Relaxed structures: In0.75Ga0.25As/In0.625Al0.375As on InAs(001)

Each layer is strained to the substrate's lattice, and an alloy is one quasirandom cell.

A superlattice of the two layers (Al7As48Ga5In36), relaxed in r2SCAN:
96
Lattice="8.6069 0 0 0 8.6069 0 0 0 34.8129" pbc="T T T"
In 0.02 4.309 0.82
Ga 4.294 4.308 0.79
In 0.02 8.603 0.771
In 4.29 8.602 0.768
As 2.276 4.318 2.225
As 6.342 4.308 2.183
As 6.446 8.602 2.245
As 2.166 8.591 2.29
In 2.219 2.166 3.739
In 6.39 2.166 3.716
In 6.394 6.441 3.734
In 2.221 6.439 3.798
As 8.601 2.162 5.124
As 8.584 6.449 5.179
As 4.311 2.15 5.335
As 4.338 6.459 5.385
In 8.575 0.026 6.647
In 8.577 4.282 6.642
Ga 4.321 0.025 6.675
Ga 4.322 4.282 6.664
As 2.251 0.002 8.014
As 2.243 4.302 7.989
As 6.34 0.103 8.108
As 6.354 4.209 8.081
In 2.198 2.166 9.502
Ga 6.382 2.173 9.5
In 2.211 6.442 9.502
In 6.396 6.446 9.503
As 8.494 2.142 10.822
As 8.606 6.47 10.916
As 4.394 2.244 10.986
As 4.305 6.363 11.079
In 4.324 0.024 12.434
In 8.576 0.028 12.407
Ga 4.326 4.282 12.409
In 8.581 4.28 12.358
As 2.24 4.274 13.753
As 6.364 4.299 13.811
As 2.149 0.021 13.89
As 6.449 0.003 13.952
In 2.188 6.409 15.312
In 2.189 2.192 15.361
In 6.417 2.195 15.39
In 6.418 6.41 15.382
As 0.01 2.173 16.824
As 0.02 6.431 16.803
As 4.291 2.249 16.94
As 4.28 6.355 16.917
In 0.016 4.308 18.338
Al 4.288 4.307 18.305
In 0.015 8.6 18.295
In 4.288 8.601 18.334
As 2.272 4.305 19.733
As 6.337 4.307 19.68
As 2.143 8.604 19.844
As 6.465 8.602 19.794
In 6.419 2.189 21.239
In 6.419 6.416 21.247
In 2.196 2.187 21.301
In 2.196 6.418 21.305
As 8.584 2.263 22.727
As 8.585 6.342 22.732
As 4.336 2.15 22.849
As 4.335 6.455 22.853
Al 4.346 0 24.126
In 8.556 0 24.112
Al 4.345 4.302 24.116
Al 8.567 4.302 24.103
As 2.151 4.302 25.295
As 2.258 -0.001 25.409
As 6.457 4.302 25.482
As 6.339 -0.001 25.596
In 2.193 2.187 26.847
Al 6.426 2.183 26.849
In 2.193 6.418 26.847
Al 6.426 6.422 26.849
As 8.509 2.138 28.174
As 8.509 6.468 28.175
As 4.416 2.265 28.291
As 4.416 6.34 28.292
In 4.349 0 29.681
In 8.565 0 29.712
Al 4.351 4.302 29.694
In 8.569 4.302 29.659
As 2.249 4.301 31.011
As 2.17 0.001 31.149
As 6.366 4.3 31.114
As 6.439 0.001 31.254
In 2.192 2.199 32.607
In 2.192 6.407 32.602
In 6.427 2.199 32.688
In 6.427 6.406 32.679
As 0.029 2.176 34.107
As 0.027 6.432 34.096
As 4.284 2.26 34.208
As 4.286 6.346 34.197
